Relaxed structures: amorphous Si73B27 oxynitride with 73% N

A learned potential made each cell by melting and quenching, and DFT then relaxed it at 0 K.

A cell of the glass, with its volume free (B11N41O15Si30), relaxed in r2SCAN+rVV10:
97
Lattice="10.1014 0 0 0 10.1014 0 0 0 10.1014" pbc="T T T"
Si 0.169 1.303 0.128
Si 0.722 5.408 0.134
N 4.265 9.202 0.249
N 0.423 9.695 0.22
N 7.739 3.165 0.293
O 6.427 6.833 0.391
O 1.592 2.013 0.504
N 0.272 6.954 0.673
Si 7.33 1.41 0.982
N 6.961 9.75 1.285
N 9.094 1.124 1.357
N 3.532 3.679 1.359
B 9.601 9.874 1.386
N 0.835 4.387 1.531
Si 1.967 3.084 1.649
Si 7.293 3.668 1.834
Si 3.457 9.199 1.786
Si 5.986 6.538 1.967
N 6.128 4.844 2.11
Si 0.491 7.621 2.239
N 2.252 7.972 2.201
N 4.274 6.375 2.267
N 9.362 8.829 2.306
N 6.688 2.163 2.405
Si 4.471 4.649 2.434
Si 7.648 8.967 2.627
N 3.053 0.438 2.836
O 7.014 7.454 2.84
Si 10.06 4.715 2.947
B 3.154 7.056 2.9
O 4.723 8.874 2.882
N 8.518 4.061 2.954
O 1.657 2.452 3.114
N 0.013 6.397 3.338
B 1.932 1.124 3.39
Si 6.693 1.447 3.921
O 4.196 4.179 3.958
Si 4.232 9.956 4.028
N 7.429 9.98 4.043
O 2.872 6.798 4.233
O 1.168 0.519 4.345
O 5.161 1.119 4.429
Si 8.261 3.966 4.647
N 0.058 4.337 4.753
Si 9.553 6.126 4.943
N 7.356 2.575 5.104
O 9.457 8.766 5.067
N 7.945 5.57 5.35
Si 4.348 4.611 5.52
N 3.941 8.996 5.482
Si 3.702 7.265 5.571
Si 8.005 9.386 5.553
N 5.08 6.267 5.658
Si 1.345 0.745 5.941
B 0.268 8.38 6.009
Si 1.161 3.647 6.055
N 0.332 6.96 6.113
N 2.969 3.646 6.153
N 2.977 1.009 6.318
O 5.602 4.015 6.346
Si 6.72 6.51 6.269
N 0.417 2.11 6.411
N 7.217 8.15 6.435
B 3.59 9.818 6.613
Si 6.554 2.733 6.682
B 1.314 6.109 6.656
N 1.047 9.338 6.741
N 2.7 6.457 6.765
N 8.267 0.17 7.013
Si 3.694 2.339 7.1
O 0.848 4.87 7.083
N 5.348 1.716 7.314
Si 9.055 1.686 7.356
N 7.889 2.987 7.677
B 1.953 8.886 7.798
B 7.621 8.897 7.797
N 6.895 6.029 7.998
N 3.301 9.329 7.955
Si 2.757 6.552 8.497
N 8.811 7.999 8.634
Si 8.397 6.386 8.676
N 1.572 7.796 8.672
O 6.485 9.021 8.683
B 5.157 1.876 8.791
N 3.798 2.587 8.826
N 4.292 7.205 8.826
N 9.513 2.022 8.953
B 3.978 8.607 9.047
B 8.31 2.892 9.118
O 9.445 5.264 9.206
Si 5.641 6.25 9.174
N 2.277 5.17 9.425
O 4.987 4.804 9.458
Si 0.182 8.191 9.572
N 5.996 1.315 9.811
Si 3.606 4.007 9.753
Si 5.936 9.733 10.057

A cell of the glass, with its volume free (B11N41O15Si30), relaxed in r2SCAN+rVV10:
97
Lattice="10.365 0 0 0 10.365 0 0 0 10.365" pbc="T T T"
Si 1.487 7.401 0.183
N 4.127 9.135 0.19
N 8.922 10.236 0.24
Si 6.629 6.541 0.429
Si 3.653 2.827 0.526
N 0.247 6.293 0.458
N 1.698 0.491 0.647
N 8.057 2.401 0.607
Si 0.191 10.041 0.571
Si 8.455 4.02 0.761
N 5.32 2.971 0.852
N 6.264 0.325 1.043
Si 7.884 0.845 1.232
N 7.048 5.049 1.233
O 6.277 7.868 1.389
Si 5.379 9.263 1.453
N 3.529 5.769 1.605
N 2.033 7.867 1.748
B 2.303 1.012 1.962
O 9.559 4.345 1.963
N 2.869 2.353 2.076
Si 6.088 3.83 2.051
Si 10.307 5.782 2.098
O 0.009 9.505 2.073
B 2.416 6.55 2.194
B 4.123 5.411 2.843
O 9.305 6.876 2.782
Si 1.389 9.065 2.803
N 8.34 1.024 2.944
N 2.455 0.033 3.014
N 1.412 5.791 2.983
O 7.132 3.119 3.091
N 4.777 4.156 3.138
N 5.028 9.404 3.232
B 8.289 10.201 3.539
B 8.105 2.344 3.586
Si 3.574 2.948 3.589
N 8.015 8.962 3.896
N 3.769 6.28 4.015
Si 9.405 7.867 4.061
N 0.633 8.58 4.244
Si 3.782 10.308 4.178
Si 6.184 8.743 4.379
Si 2.213 5.635 4.479
O 8.86 2.69 4.65
N 6.189 7.014 4.65
N 4.052 1.65 4.656
N 2.467 3.899 4.721
B 5.008 6.207 4.854
N 9.108 7.055 5.503
N 2.984 9.465 5.543
Si 1.661 8.365 5.587
O 10.202 4.735 5.725
Si 8.816 3.852 5.789
N 7.426 4.847 5.751
O 5.031 5.183 5.799
N 1.621 6.607 5.788
Si 7.46 6.569 5.811
N 5.944 9.564 5.786
B 6.104 4.311 5.943
B 2.653 3.57 6.023
O 5.885 2.98 6.207
Si 4.519 2.105 6.331
Si 0.013 6.229 6.351
O 0.944 8.839 6.963
N 3.295 3.173 7.119
O 4.404 0.772 7.196
O 8.904 3.261 7.226
N 7.065 7.374 7.236
Si 5.928 8.693 7.2
Si 3.511 9.775 7.193
N 4.315 8.368 7.725
N 10.144 6.703 8.055
Si 0.029 8.423 8.185
N 1.125 3.355 8.29
N 9.005 9.322 8.298
Si 9.894 3.091 8.506
B 2.452 3.512 8.472
O 2.509 10.061 8.485
Si 7.755 8.131 8.623
O 6.468 9.125 8.771
N 9.283 1.562 8.891
N 6.713 1.652 8.95
B 8.979 0.208 9.12
Si 4.212 7.838 9.37
B 7.918 1.987 9.47
Si 9.472 5.998 9.525
N 9.13 4.346 9.579
N 2.728 6.893 9.55
N 3.154 4.028 9.741
N 5.17 6.435 9.83
N 8.04 6.959 9.844
O 0.687 8.729 9.802
Si 3.063 0.053 9.985
N 3.975 1.422 9.979
Si 3.678 5.587 10.221
Si 5.673 1.55 10.252

A cell of the glass, with its volume free (B11N41O15Si30), relaxed in r2SCAN+rVV10:
97
Lattice="10.2565 0 0 0 10.2565 0 0 0 10.2565" pbc="T T T"
N 0.267 9.194 0.023
O 4.693 6.444 0.072
Si 1.233 5.967 0.195
Si 10.156 0.612 0.269
B 2.399 1.838 0.4
N 3.711 1.12 0.644
O 2.642 5.274 0.576
Si 8.246 6.827 0.674
O 7.368 8.198 0.776
Si 4.37 7.89 0.916
O 2.897 8.885 0.872
Si 7.357 1.38 1.013
O 7.319 5.458 0.972
N 1.243 1.348 1.076
B 5.302 3.267 1.097
Si 1.277 8.645 1.3
N 8.851 0.877 1.534
N 0.904 6.988 1.483
N 6.424 2.529 1.748
Si 3.827 10.148 1.845
O 4.433 3.943 1.888
N 5.143 9.074 2.01
B 8.006 5.305 2.208
N 8.956 6.403 2.232
O 3.643 6.993 2.161
B 0.04 6.706 2.626
N 0.931 9.555 2.624
Si 1.661 1.166 2.826
O 7.879 4.282 3.067
N 3.113 0.321 3.291
Si 6.884 3.005 3.327
B 4.132 6.441 3.288
Si 9.197 0.873 3.37
N 2.364 2.875 3.364
Si 3.802 3.828 3.426
O 5.449 6.793 3.623
N 0.336 1.786 3.738
Si 5.353 8.473 3.702
N 3.284 5.416 3.97
N 0.613 6.979 3.966
N 7.852 1.774 4.102
B 1.084 3.048 4.054
Si 0.556 8.76 4.071
N 9.261 9.529 4.141
N 5.435 3.43 4.196
O 6.725 9.136 4.229
B 3.036 9.538 4.412
Si 1.711 5.756 4.666
N 4.064 8.709 4.692
N 0.757 4.242 4.864
Si 8.014 9.096 5.18
N 1.708 9.329 5.176
O 7.319 4.933 5.589
Si 6.067 3.873 5.711
Si 8.002 1.725 5.839
N 8 7.661 6.132
N 8.117 0.129 6.397
O 9.414 2.352 6.422
O 6.75 2.577 6.438
N 1.627 5.92 6.426
Si 0.439 4.619 6.547
O 4.957 4.551 6.639
Si 7.905 6.003 6.645
Si 1.529 9.623 6.814
N 1.623 1.071 7.12
O 5.692 9.016 7.063
N 9.305 5.315 7.413
N 3.957 7.125 7.443
Si 6.961 8.087 7.443
Si 0.292 1.984 7.565
N 0.073 8.959 7.554
B 2.954 0.828 7.715
Si 5.01 5.815 7.666
N 3.026 9.634 7.732
N 0.98 3.522 7.754
Si 2.492 6.378 7.77
N 6.606 6.402 7.796
Si 8.931 10.013 7.873
Si 4.378 8.681 7.967
N 4.035 1.69 8.193
N 7.784 9.005 8.636
N 3.684 5.021 8.657
B 9.589 5.516 8.843
N 9.618 1.117 8.853
Si 3.716 3.269 8.923
Si 0.141 8.039 9.007
N 1.565 7.01 9.06
B 1.113 3.705 9.176
N 9.2 6.795 9.485
N 5.024 8.744 9.596
Si 4.942 1.373 9.694
N 2.233 2.931 9.745
N 0.249 4.729 9.734
N 5.133 3.099 9.926
Si 6.654 9.164 9.908
N 6.489 0.636 10.074
B 3.714 5.564 10.078

A cell of the glass, with its volume free (B11N41O15Si30), relaxed in r2SCAN+rVV10:
97
Lattice="10.2501 0 0 0 10.2501 0 0 0 10.2501" pbc="T T T"
O 0.222 4.22 0.144
Si 4.894 8.908 0.078
N 8.768 9.205 0.141
N 3.846 0.055 0.186
Si 3.074 6.039 0.403
N 1.353 9.175 0.445
Si 7.182 9.736 0.396
O 7.237 6.299 0.543
N 6.962 1.206 0.73
N 4.428 4.991 0.748
Si 6.207 5.093 0.811
O 9.834 7.081 0.987
Si 10.11 8.701 1.12
O 2.172 1.444 1.239
Si 2.566 9.996 1.294
N 6.055 8.814 1.387
N 1.88 5.746 1.573
Si 0.377 4.73 1.657
Si 8.434 6.595 1.68
N 8.952 5.049 2.197
Si 6.982 1.189 2.5
N 6.197 4.749 2.482
O 3.192 9.239 2.54
Si 4.447 4.508 2.59
B 6.406 8.08 2.592
O 8.046 10.217 2.571
Si 2.209 2.404 2.727
O 10.194 8.989 2.722
N 3.698 3.087 2.809
N 0.866 3.5 2.821
B 2.315 5.991 2.926
N 7.828 7.696 2.87
Si 7.722 4.21 3.072
N 7.757 2.507 3.226
N 3.748 5.978 3.243
N 5.624 0.57 3.424
Si 8.749 9.113 3.517
Si 4.538 9.418 3.485
N 5.347 7.898 3.563
O 1.861 1.14 3.702
N 1.185 5.811 3.818
B 0.88 4.367 3.981
B 4.824 6.611 4.042
B 7.782 2.781 4.687
N 7.758 4.28 4.765
N 3.888 9.963 4.978
Si 2.397 0.452 5.101
Si 5.262 0.745 5.15
N 8.91 9.838 5.076
N 5.31 5.806 5.183
O 0.698 4.203 5.364
Si 1.126 5.827 5.524
N 1.262 9.437 5.503
B 10.197 10.137 5.651
N 7.629 1.921 5.783
N 4.952 2.311 5.828
Si 6.849 5.246 5.819
B 7.776 0.358 6.004
N 2.596 6.616 5.963
N 6.302 10.087 6.14
N 2.526 1.847 6.17
B 3.651 2.773 6.235
Si 4.031 5.716 6.346
O 7.756 6.452 6.39
N 0.202 6.926 6.469
Si 1.606 8.033 6.478
N 0.013 0.951 6.704
Si 6.37 2.6 6.797
N 3.471 4.129 6.869
O 6.492 4.211 7.052
Si 1.307 1.796 7.362
Si 9.043 6.512 7.367
N 8.164 0.032 7.487
O 4.599 6.622 7.611
B 9.517 0.127 7.656
Si 6.532 0.004 7.845
N 2.385 8.403 7.985
N 1.038 3.324 8.118
O 9.25 5.088 8.128
N 6.249 1.704 8.271
Si 2.573 4.103 8.372
N 10.194 9.369 8.405
Si 3.366 7.131 8.535
O 8.627 7.525 8.562
N 1.968 0.901 8.73
Si 9.849 3.834 8.949
Si 1.51 9.519 8.976
N 2.542 5.673 9.053
B 9.113 8.667 9.062
N 6.149 9.334 9.23
O 8.613 2.794 9.256
N 3.557 3.072 9.516
Si 7.063 2.322 9.649
Si 3.08 1.484 9.856
N 6.111 3.705 10.062
B 4.674 3.778 10.113
N 3.869 7.529 10.149

A cell of the glass, with its volume free (B11N41O15Si30), relaxed in r2SCAN+rVV10:
97
Lattice="10.4313 0 0 0 10.4313 0 0 0 10.4313" pbc="T T T"
Si 3.893 0.265 0.093
N 4.73 1.816 0.157
N 5.335 9.668 0.165
Si 7.906 7.6 0.455
N 7.489 2.317 0.853
N 2.427 0.262 1.071
Si 9.126 3.113 1.225
Si 2.646 4.548 1.444
B 6.081 9.353 1.369
Si 4.321 2.838 1.47
N 4.388 4.569 1.468
N 9.312 7.312 1.471
N 6.618 7.979 1.564
N 10.218 1.871 1.845
N 2.58 2.863 1.791
Si 1.533 1.551 1.915
B 10.07 8.461 2.02
O 8.888 4.449 2.212
O 9.424 9.688 2.17
O 6.453 10.37 2.202
Si 6.729 1.58 2.303
N 1.039 8.282 2.394
Si 2.15 9.617 2.4
N 2.503 5.704 2.668
Si 9.061 6.025 2.658
B 6.408 7.113 2.73
O 3.639 9.079 2.716
N 5.299 2.343 2.763
Si 9.393 0.73 2.907
Si 4.24 5.385 3.013
N 1.533 0.487 3.328
N 5.039 6.876 3.263
N 7.962 1.658 3.434
N 7.541 6.456 3.425
Si 1.471 6.872 3.361
N 10.38 6.155 3.81
B 4.616 2.735 3.979
Si 4.103 8.154 3.975
N 4.35 4.146 4.263
N 9.619 0.695 4.645
O 0.944 2.687 4.591
N 2.544 7.528 4.582
Si 0.829 1.048 4.756
B 8.451 1.613 4.807
B 7.559 6.774 4.84
N 4.15 1.697 4.853
B 9.856 5.765 5.139
N 4.901 9.149 5.085
Si 5.056 0.377 5.51
O 6.489 7.323 5.467
N 8.777 6.631 5.634
Si 3.916 4.333 5.911
N 10.124 4.598 5.897
N 6.716 0.096 5.952
N 8.049 2.387 6.092
Si 0.941 3.426 6.06
O 3.805 5.901 6.235
Si 2.74 7.115 6.218
Si 6.28 8.777 6.239
N 1.517 0.755 6.294
Si 3.06 1.664 6.272
N 2.601 3.371 6.469
B 8.883 7.516 6.71
O 5.035 3.612 6.872
Si 9.06 3.587 6.898
N 4.161 0.608 6.985
O 7.863 8.474 6.977
Si 7.577 1.026 7.12
O 1.492 6.528 7.051
O 3.084 8.426 7.056
N 0.043 2.667 7.37
N 9.106 0.273 7.596
Si 0.266 0.975 7.563
N 9.844 7.891 7.712
Si 3.996 9.548 7.762
N 5.577 8.897 7.884
B 5.409 4.208 8.008
O 5.676 5.618 8.022
N 8.333 4.575 8.09
Si 8.843 9.153 8.251
Si 0.775 7.166 8.365
N 6.736 0.941 8.709
O 0.829 0.187 8.899
Si 6.916 5.143 8.949
N 6.051 3.676 9.183
B 1.791 9.661 9.157
Si 6.348 9.684 9.218
N 3.183 9.993 9.163
N 0.262 5.87 9.28
O 1.439 8.326 9.284
Si 9.191 5.168 9.434
N 7.895 8.909 9.674
Si 6.341 2.157 9.896
B 0.706 4.764 10.082
N 7.816 6.059 10.056
N 9.953 3.933 10.373
O 2.001 4.738 10.428

A cell of the glass, with its volume free (B12N42O17Si31), relaxed in r2SCAN+rVV10:
102
Lattice="10.4966 0 0 0 10.4966 0 0 0 10.4966" pbc="T T T"
N 1.275 0.355 0.136
N 8.269 7.65 0.165
Si 8.485 5.811 0.302
N 5.594 4.196 0.411
Si 10.202 0.975 0.489
O 10.178 2.618 0.499
N 10.032 5.056 0.781
Si 4.833 8.952 0.948
N 6.327 9.873 1.063
N 4.754 1.51 1.209
O 3.121 3.768 1.411
Si 3.039 5.404 1.421
Si 7.243 8.44 1.38
Si 4.649 3.187 1.486
N 5.724 7.552 1.463
B 6.409 4.478 1.561
N 7.588 5.263 1.679
O 9.868 0.499 1.96
Si 6 0.649 2.129
O 3.705 9.223 2.085
N 1.641 6.048 2.198
O 7.414 1.357 2.503
Si 0.103 5.444 2.454
N 5.764 3.808 2.682
O 8.086 8.77 2.744
N 3.89 6.08 2.756
Si 5.261 7.038 3.045
B 2.568 6.554 3.207
N 9.462 6.557 3.171
Si 7.963 5.734 3.287
Si 10.218 0.362 3.507
N 5.339 0.162 3.677
O 0.193 4.286 3.709
O 6.692 6.653 3.687
N 0.075 9.171 3.748
Si 4.092 9.508 3.662
Si 9.201 8.149 3.775
B 7.694 1.476 3.866
Si 6.434 3.7 4.241
N 3.646 2.191 4.337
N 2.382 7.372 4.335
N 4.739 8.079 4.323
N 8.922 1.076 4.412
N 0.798 1.327 4.453
N 2.694 9.997 4.468
N 7.861 4.636 4.562
Si 1.501 8.778 4.636
N 6.698 2.116 4.69
Si 2.444 1.17 4.835
Si 5.105 1.499 4.772
B 3.717 7.357 5.064
Si 0.646 4.273 5.29
O 8.625 8.127 5.325
N 5.737 4.461 5.595
Si 10.058 1.548 5.656
B 7.026 5.174 5.698
N 1.714 5.306 5.853
N 3.987 6.594 6.239
O 1.005 8.63 6.187
N 10.402 3.134 6.383
B 2.99 5.431 6.406
O 2.383 1.161 6.531
N 5.021 1.89 6.608
N 7.161 6.217 6.655
Si 4.914 3.649 6.828
Si 7.961 7.801 6.793
N 9.83 0.314 6.9
O 3.484 4.323 7.116
Si 5.55 6.812 7.17
O 6.802 0.27 7.322
N 6.358 8.389 7.255
Si 0.117 9.331 7.296
B 5.873 9.731 7.346
Si 3.764 1.029 7.354
N 4.365 9.906 7.422
B 0.103 3.146 7.907
Si 6.507 1.852 8.01
N 9.284 8.341 7.965
N 5.849 3.491 8.202
N 8.19 2.411 8.293
Si 9.334 1.096 8.381
N 0.448 1.888 8.536
Si 3.377 9.096 8.602
N 1.62 9.694 8.552
O 3.246 7.507 8.7
B 8.58 3.807 8.814
N 5.208 6.101 8.764
N 10.034 4.058 8.891
N 3.337 1.501 8.984
Si 1.725 1.006 9.1
B 3.949 6.486 9.335
O 5.927 1.178 9.386
Si 6.072 4.683 9.351
N 7.804 4.864 9.476
Si 9.246 8.72 9.683
N 9.198 0.053 9.77
B 1.105 9.565 10.003
Si 4.539 0.861 10.107
N 4.107 9.631 10.064
O 0.286 8.535 10.324
B 10.183 3.881 10.405
O 3.341 5.976 10.443
